Relaxed structures from a DFT study of MgCp2 adsorbed on fluorinated monoclinic ZrO2(-111), with 18.0 F per nm²

They can include metastable forms and reference structures, such as a clean host or a free molecule. Learned potentials proposed many of the starting structures, and made any amorphous part.

A slab (C10F48H10MgO48Zr36), relaxed in r2SCAN+rVV10 with the first 48 atoms held:
153
Lattice="11.9703 0 0 -4.9808 11.1149 0 0 0 32" pbc="T T F"
F 9.416 1.998 5.005
F 3.769 5.708 5.004
F -1.879 9.416 5
F 6.556 1.361 5.582
F 0.907 5.067 5.582
F 7.224 8.771 5.582
F 2.499 2.95 5.812
F 8.819 6.657 5.812
F 3.168 10.36 5.813
F -0.054 2.424 5.918
F 6.268 6.127 5.92
F 0.618 9.832 5.919
F 1.662 0.015 6.116
F 7.983 3.722 6.116
F 2.332 7.427 6.116
F 10.669 0.321 6.457
F 5.018 4.027 6.457
F -0.633 7.733 6.457
Zr 9.733 2.516 6.792
Zr 4.082 6.221 6.792
Zr -1.568 9.925 6.79
O 4.276 0.652 6.855
O -1.375 4.358 6.854
O 4.945 8.062 6.856
Zr 6.382 0.217 7.083
Zr 0.731 3.923 7.081
Zr 7.05 7.628 7.082
Zr 3.832 2.529 7.253
Zr -1.818 6.235 7.253
Zr 4.502 9.94 7.253
F 8.421 0.907 7.529
F 2.77 4.612 7.528
F -2.88 8.319 7.529
Zr 0.495 0.382 7.725
Zr 6.815 4.087 7.724
Zr 1.165 7.793 7.724
F 1.828 2.098 7.913
F 8.149 5.802 7.914
F 2.499 9.507 7.915
O 5.924 2.207 7.965
O 0.273 5.912 7.965
O 6.593 9.617 7.966
O -0.662 2.122 8.224
O 5.658 5.827 8.225
O 0.008 9.533 8.225
O 8.57 3.279 8.473
O 2.92 6.984 8.473
O -2.73 10.69 8.473
O 3.84 2.949 9.22
O -1.796 6.653 9.221
O 4.53 10.384 9.186
O 6.652 0.257 9.538
O 7.328 7.662 9.535
O 1.027 3.953 9.571
O 0.228 0.295 9.845
O 6.547 4.007 9.841
O 0.891 7.671 9.842
Zr 5.537 2.044 10.182
Zr -0.1 5.733 10.185
Zr 6.195 9.443 10.162
O 4.255 0.449 10.338
O -1.403 4.184 10.327
Zr 6.041 6.087 10.326
O 4.893 7.868 10.268
Zr 0.387 9.773 10.296
Zr -0.255 2.381 10.351
O 9.749 1.762 10.537
Zr 8.614 3.553 10.522
Zr 2.966 7.221 10.516
O -1.599 9.142 10.503
Zr -2.697 10.947 10.519
O 4.072 5.432 10.566
Zr 8.465 0.186 10.731
Zr 2.832 3.82 10.842
Zr -2.837 7.577 10.776
O 8.105 5.627 11.028
O 2.441 9.297 10.974
O 1.792 1.868 11.096
O 7.361 2 11.378
O -3.994 9.362 11.389
O 1.675 5.64 11.467
O 4.48 2.892 11.737
O 5.087 10.295 11.694
O -1.124 6.675 11.78
O -0.133 2.822 12.393
O 6.121 6.513 12.377
O 0.335 9.845 12.371
O -2.356 11.081 12.629
O 8.908 3.816 12.673
O 3.232 7.452 12.657
O 2.978 11.082 12.801
F 0.049 0.137 12.994
O 2.433 3.617 13.047
F 6.485 3.872 13.005
O -3.238 7.428 12.97
Zr 2.147 9.215 13.044
Zr 7.801 5.588 13.107
Zr 1.508 1.75 13.216
F 5.664 1.199 13.315
O 9.82 1.639 13.457
F 0.854 7.465 13.49
F 6.155 8.86 13.493
Zr 7.741 1.982 13.64
F -0.089 5.164 13.606
Zr 2.131 5.631 13.626
Zr -3.685 9.495 13.61
O 4.171 5.287 13.665
Zr 4.994 10.825 13.768
Zr 4.618 3.358 13.901
Zr -1.226 7.108 13.851
Zr -1.378 3.434 14.012
Zr -0.693 10.806 14.023
Zr 4.92 7.147 14.121
O -1.66 9.036 14.058
F 3.419 1.676 14.28
F -2.422 5.49 14.409
F 3.841 9.172 14.401
F 6.634 5.873 14.75
F 1.164 9.906 14.709
F 1.699 0.041 14.81
F 0.26 2.24 14.757
F 6.298 2.651 15.027
F 8.289 0.598 15.072
F 8.73 3.191 15.052
F 2.918 6.924 15.052
F 1.62 4.712 15.337
F 7.866 8.617 15.253
F 6.035 10.761 15.366
F 4.054 3.675 15.693
H 0.107 8.295 15.794
F -0.941 4.008 15.886
F 5.276 7.606 15.914
F -0.71 11.005 15.905
C -0.354 7.356 16.103
H -2.559 7.894 16.135
C -1.733 7.325 16.537
H 2.522 1.681 16.718
Mg 0.671 4.097 17.004
C 0.38 6.61 17.112
H 1.462 6.596 17.192
H -0.002 1.153 17.456
C 1.957 2.212 17.467
C -1.839 6.516 17.644
C 0.632 1.921 17.875
C -0.526 6.122 18.038
H 3.431 3.705 18.22
H -2.754 6.265 18.16
C 2.444 3.272 18.276
C 0.296 2.802 18.931
H -0.287 5.582 18.943
C 1.42 3.63 19.184
H -0.644 2.822 19.464
H 1.496 4.388 19.951

A slab (C10F48H10MgO48Zr36), relaxed in r2SCAN+rVV10 with the first 48 atoms held:
153
Lattice="11.9703 0 0 -4.9808 11.1149 0 0 0 32" pbc="T T F"
F 9.416 1.998 5.005
F 3.769 5.708 5.004
F -1.879 9.416 5
F 6.556 1.361 5.582
F 0.907 5.067 5.582
F 7.224 8.771 5.582
F 2.499 2.95 5.812
F 8.819 6.657 5.812
F 3.168 10.36 5.813
F -0.054 2.424 5.918
F 6.268 6.127 5.92
F 0.618 9.832 5.919
F 1.662 0.015 6.116
F 7.983 3.722 6.116
F 2.332 7.427 6.116
F 10.669 0.321 6.457
F 5.018 4.027 6.457
F -0.633 7.733 6.457
Zr 9.733 2.516 6.792
Zr 4.082 6.221 6.792
Zr -1.568 9.925 6.79
O 4.276 0.652 6.855
O -1.375 4.358 6.854
O 4.945 8.062 6.856
Zr 6.382 0.217 7.083
Zr 0.731 3.923 7.081
Zr 7.05 7.628 7.082
Zr 3.832 2.529 7.253
Zr -1.818 6.235 7.253
Zr 4.502 9.94 7.253
F 8.421 0.907 7.529
F 2.77 4.612 7.528
F -2.88 8.319 7.529
Zr 0.495 0.382 7.725
Zr 6.815 4.087 7.724
Zr 1.165 7.793 7.724
F 1.828 2.098 7.913
F 8.149 5.802 7.914
F 2.499 9.507 7.915
O 5.924 2.207 7.965
O 0.273 5.912 7.965
O 6.593 9.617 7.966
O -0.662 2.122 8.224
O 5.658 5.827 8.225
O 0.008 9.533 8.225
O 8.57 3.279 8.473
O 2.92 6.984 8.473
O -2.73 10.69 8.473
O 3.851 2.978 9.214
O -1.811 6.651 9.192
O 4.52 10.385 9.212
O 6.644 0.28 9.546
O 1.007 3.894 9.505
O 7.35 7.66 9.521
O 6.548 3.992 9.847
O 0.884 7.714 9.82
O 0.231 0.274 9.85
Zr -0.054 5.709 10.098
Zr 5.536 2.042 10.163
O 4.925 7.863 10.232
Zr 6.187 9.438 10.173
O 4.231 0.465 10.33
Zr -0.278 2.353 10.331
O -1.377 4.163 10.329
Zr 6.051 6.072 10.338
Zr 0.381 9.78 10.32
O 9.72 1.744 10.541
Zr 8.623 3.551 10.543
Zr 2.958 7.242 10.534
O -1.614 9.134 10.535
Zr -2.692 10.927 10.517
O 4.121 5.437 10.589
Zr -2.88 7.544 10.736
Zr 8.45 0.178 10.782
Zr 2.781 3.896 10.789
O 2.414 9.345 10.985
O 1.789 1.871 11.062
O 8.106 5.601 11.07
O 1.715 5.664 11.204
O 7.329 1.987 11.414
O -4.011 9.325 11.452
O -1.114 6.684 11.629
O 4.392 2.89 11.749
O 5.167 10.349 11.749
O -0.252 2.534 12.419
O 6.179 6.528 12.398
O 0.361 9.98 12.397
O 9.04 3.816 12.645
O 3.495 7.72 12.571
O -2.418 11.032 12.671
F 6.402 3.896 12.898
O 3.036 11.101 12.919
O 2.261 3.638 13.017
O -3.156 7.335 12.963
F 1.009 7.413 13.011
Zr 1.478 1.712 13.134
Zr 2.163 9.227 13.089
F -0.015 5.032 13.189
Zr 7.862 5.478 13.22
F 5.58 1.252 13.383
F -4.868 11.092 13.411
O 4.022 5.326 13.596
Zr -1.015 7.04 13.559
Zr -3.563 9.324 13.631
Zr 7.574 2.096 13.709
Zr 4.411 3.406 13.722
F 6.221 8.877 13.683
O 9.631 1.672 13.834
Zr 4.989 10.834 13.816
Zr 4.881 7.115 13.941
O -1.517 8.887 14.032
Zr -1.291 3.407 14.116
Zr -0.71 10.773 14.143
F 3.301 1.708 14.33
Zr 1.889 5.303 14.328
F -2.145 5.517 14.444
F 3.815 9.247 14.492
F 6.569 5.896 14.729
F 0.301 1.997 14.769
F 8.07 3.808 14.79
F 1.042 9.608 14.761
F -2.814 10.713 15.008
F 5.781 2.96 15.081
F 0.267 6.641 15.119
F 2.855 6.925 15.067
F 7.55 0.971 15.262
F 3.075 4.052 15.431
F 0.576 4.248 15.357
F 8.009 8.322 15.353
F 5.32 7.643 15.843
F 4.61 0.177 15.927
H 10.189 0.96 15.986
F 10.283 3.198 15.957
C 5.438 11.018 16.164
H 0.663 0.182 16.472
H 8.99 5.493 16.794
C 6.741 10.806 16.768
H 3.421 10.324 16.912
Mg 6.914 7.785 16.998
C 4.493 10.327 17.04
H 6.445 4.737 17.133
C 8.29 5.929 17.491
C 6.953 5.513 17.687
C 6.595 9.997 17.872
C 5.186 9.7 18.036
C 8.58 6.944 18.441
H -2.439 7.441 18.571
H 7.379 9.773 18.582
C 6.411 6.27 18.753
H 4.76 9.103 18.831
H 5.412 6.176 19.154
C 7.42 7.144 19.226
H 7.32 7.838 20.048

A slab (C10F48H10MgO48Zr36), relaxed in r2SCAN+rVV10 with the first 48 atoms held:
153
Lattice="11.9703 0 0 -4.9808 11.1149 0 0 0 32" pbc="T T F"
F 9.416 1.998 5.005
F 3.769 5.708 5.004
F -1.879 9.416 5
F 6.556 1.361 5.582
F 0.907 5.067 5.582
F 7.224 8.771 5.582
F 2.499 2.95 5.812
F 8.819 6.657 5.812
F 3.168 10.36 5.813
F -0.054 2.424 5.918
F 6.268 6.127 5.92
F 0.618 9.832 5.919
F 1.662 0.015 6.116
F 7.983 3.722 6.116
F 2.332 7.427 6.116
F 10.669 0.321 6.457
F 5.018 4.027 6.457
F -0.633 7.733 6.457
Zr 9.733 2.516 6.792
Zr 4.082 6.221 6.792
Zr -1.568 9.925 6.79
O 4.276 0.652 6.855
O -1.375 4.358 6.854
O 4.945 8.062 6.856
Zr 6.382 0.217 7.083
Zr 0.731 3.923 7.081
Zr 7.05 7.628 7.082
Zr 3.832 2.529 7.253
Zr -1.818 6.235 7.253
Zr 4.502 9.94 7.253
F 8.421 0.907 7.529
F 2.77 4.612 7.528
F -2.88 8.319 7.529
Zr 0.495 0.382 7.725
Zr 6.815 4.087 7.724
Zr 1.165 7.793 7.724
F 1.828 2.098 7.913
F 8.149 5.802 7.914
F 2.499 9.507 7.915
O 5.924 2.207 7.965
O 0.273 5.912 7.965
O 6.593 9.617 7.966
O -0.662 2.122 8.224
O 5.658 5.827 8.225
O 0.008 9.533 8.225
O 8.57 3.279 8.473
O 2.92 6.984 8.473
O -2.73 10.69 8.473
O 3.85 2.96 9.203
O -1.795 6.675 9.193
O 4.519 10.371 9.209
O 6.664 0.247 9.537
O 1.009 3.949 9.52
O 7.323 7.653 9.511
O 0.221 0.29 9.841
O 6.548 3.988 9.842
O 0.893 7.701 9.841
Zr 5.542 2.03 10.149
Zr -0.089 5.724 10.124
Zr 6.227 9.432 10.139
O 4.249 0.463 10.312
Zr -0.282 2.365 10.335
O -1.406 4.168 10.291
Zr 6.032 6.066 10.324
O 4.926 7.87 10.319
Zr 0.393 9.78 10.353
Zr 8.616 3.54 10.528
O 4.063 5.445 10.538
Zr 2.953 7.248 10.541
Zr -2.692 10.95 10.545
O 9.716 1.731 10.568
O -1.568 9.147 10.581
Zr -2.876 7.588 10.738
Zr 8.431 0.154 10.769
Zr 2.788 3.883 10.765
O 1.784 1.906 11.027
O 8.097 5.613 11.024
O 2.448 9.312 11.049
O 7.32 1.955 11.404
O 1.666 5.666 11.379
O -3.974 9.368 11.361
O 4.501 2.958 11.703
O -1.189 6.62 11.67
O 5.147 10.322 11.72
O -0.247 2.667 12.388
O 6.037 6.252 12.396
O 0.455 10.104 12.42
O 3.328 7.476 12.633
O 2.648 0.076 12.666
O 8.954 3.777 12.652
F 0.174 0.126 12.933
O 2.386 3.701 12.909
O -3.256 7.394 12.887
F 0.805 7.542 12.935
O 3.085 11.071 12.944
Zr 1.5 1.828 13.124
Zr 7.815 5.524 13.127
F 6.492 3.767 13.199
Zr 2.177 9.205 13.176
F 6.267 8.639 13.347
F -0.119 4.998 13.352
F 5.542 1.384 13.483
Zr -1.188 7.072 13.615
Zr 7.688 1.965 13.659
Zr 4.428 3.398 13.717
Zr 5.208 10.763 13.683
Zr 1.918 5.723 13.765
Zr -3.661 9.393 13.777
O 9.75 1.548 13.878
O -1.552 8.968 13.947
O 3.988 5.313 14.012
Zr -1.405 3.404 14.112
Zr 4.904 7.099 14.079
Zr -0.73 10.831 14.126
F 3.234 1.855 14.433
F -2.372 5.561 14.418
F 4.031 9.215 14.393
F 0.33 2.189 14.745
F 6.702 5.989 14.751
F 1.03 9.638 14.784
F 2.595 7.306 14.891
F 8.452 3.393 14.976
F 6.669 10.287 15.001
F -2.835 10.825 15.005
F 0.135 6.667 15.061
F 7.327 1.007 15.261
F 1.759 4.576 15.276
F 8.225 8.214 15.278
F 5.389 3.192 15.369
F 4.554 0.19 15.929
F -1.06 3.93 15.896
F 5.055 7.421 15.937
H 9.287 1.859 16.619
H 3.431 10.434 16.711
C 9.869 1.005 16.929
C 4.424 10.768 16.976
C 11.165 1.042 17.497
H -0.182 1.92 17.583
C 5.437 9.986 17.591
H 5.402 8.92 17.752
C 6.521 10.839 17.901
H -4.507 10.532 18.334
Mg 9.676 0.402 19.179
H 6.902 1.429 19.785
C 7.794 1.114 20.307
H 8.948 3.012 20.517
H 2.472 10.044 20.607
C 8.875 1.949 20.692
C 3.105 10.909 20.739
C 9.834 1.145 21.36
C 4.365 10.928 21.389
H 10.763 1.49 21.789
H 4.858 10.081 21.843

A slab (F48O48Zr36), relaxed in r2SCAN+rVV10 with the first 48 atoms held:
132
Lattice="11.9703 0 0 -4.9808 11.1149 0 0 0 28" pbc="T T F"
F 9.416 1.998 5.005
F 3.769 5.708 5.004
F -1.879 9.416 5
F 6.556 1.361 5.582
F 0.907 5.067 5.582
F 7.224 8.771 5.582
F 2.499 2.95 5.812
F 8.819 6.657 5.812
F 3.168 10.36 5.813
F -0.054 2.424 5.918
F 6.268 6.127 5.92
F 0.618 9.832 5.919
F 1.662 0.015 6.116
F 7.983 3.722 6.116
F 2.332 7.427 6.116
F 10.669 0.321 6.457
F 5.018 4.027 6.457
F -0.633 7.733 6.457
Zr 9.733 2.516 6.792
Zr 4.082 6.221 6.792
Zr -1.568 9.925 6.79
O 4.276 0.652 6.855
O -1.375 4.358 6.854
O 4.945 8.062 6.856
Zr 6.382 0.217 7.083
Zr 0.731 3.923 7.081
Zr 7.05 7.628 7.082
Zr 3.832 2.529 7.253
Zr -1.818 6.235 7.253
Zr 4.502 9.94 7.253
F 8.421 0.907 7.529
F 2.77 4.612 7.528
F -2.88 8.319 7.529
Zr 0.495 0.382 7.725
Zr 6.815 4.087 7.724
Zr 1.165 7.793 7.724
F 1.828 2.098 7.913
F 8.149 5.802 7.914
F 2.499 9.507 7.915
O 5.924 2.207 7.965
O 0.273 5.912 7.965
O 6.593 9.617 7.966
O -0.662 2.122 8.224
O 5.658 5.827 8.225
O 0.008 9.533 8.225
O 8.57 3.279 8.473
O 2.92 6.984 8.473
O -2.73 10.69 8.473
O 3.839 2.929 9.233
O -1.796 6.636 9.193
O 4.513 10.386 9.194
O 7.29 7.665 9.486
O 6.647 0.263 9.564
O 1.047 3.93 9.553
O 0.221 0.3 9.844
O 6.541 3.992 9.849
O 0.893 7.668 9.827
Zr -0.059 5.699 10.113
Zr 5.539 2.043 10.196
Zr 6.171 9.452 10.159
O -1.381 4.186 10.303
Zr 6.021 6.073 10.334
O 4.884 7.865 10.311
Zr 0.369 9.762 10.31
O 4.262 0.435 10.4
Zr -0.259 2.367 10.364
O 9.742 1.765 10.543
Zr 8.625 3.569 10.539
Zr 2.951 7.22 10.531
O -1.63 9.136 10.455
Zr -2.708 10.938 10.531
O 4.059 5.426 10.568
Zr -2.909 7.592 10.663
Zr 8.453 0.19 10.758
Zr 2.826 3.81 10.859
O 8.078 5.644 10.991
O 2.421 9.3 10.993
O 1.808 1.851 11.113
O 7.375 2.011 11.43
O -4.031 9.366 11.357
O 1.649 5.63 11.453
O -1.075 6.767 11.645
O 5.087 10.317 11.706
O 4.49 2.902 11.754
O -0.145 2.744 12.402
O 6.14 6.498 12.39
O 0.262 9.657 12.401
O 9.051 3.998 12.624
O 3.159 7.438 12.68
O -2.383 10.992 12.654
O -3.2 7.438 12.809
O 2.953 11.04 12.828
F 0.043 0.099 13.05
O 2.411 3.595 13.063
F 6.533 3.822 13.079
Zr 7.811 5.582 13.137
Zr 2.107 9.182 13.074
Zr 1.485 1.719 13.234
F 5.621 1.08 13.278
O 9.725 1.64 13.517
F -0.227 5.163 13.466
Zr -1.238 7.09 13.54
F 6.161 8.842 13.488
O 4.197 5.267 13.62
Zr -3.701 9.428 13.641
Zr 7.642 1.901 13.708
Zr 2.149 5.601 13.68
F 0.831 7.419 13.832
Zr 4.981 10.815 13.773
Zr 4.571 3.34 13.9
Zr -1.401 3.425 14.057
Zr -0.741 10.729 14.102
Zr 4.941 7.125 14.158
O -1.648 8.923 14.181
F 3.398 1.619 14.26
F 3.845 9.158 14.4
F -2.458 5.764 14.522
F 1.139 9.902 14.737
F 0.278 2.216 14.779
F 6.606 5.817 14.764
F 8.525 3.335 14.922
F -3.24 11.016 14.867
F 8.201 0.582 15.136
F 6.138 2.529 15.065
F 3.064 6.868 15.1
F 7.97 8.326 15.172
F 1.374 4.988 15.295
F 6.036 10.686 15.358
F 3.807 3.681 15.616
F -1.137 3.975 15.848
F 5.386 7.668 15.9
F -0.714 11.032 15.96
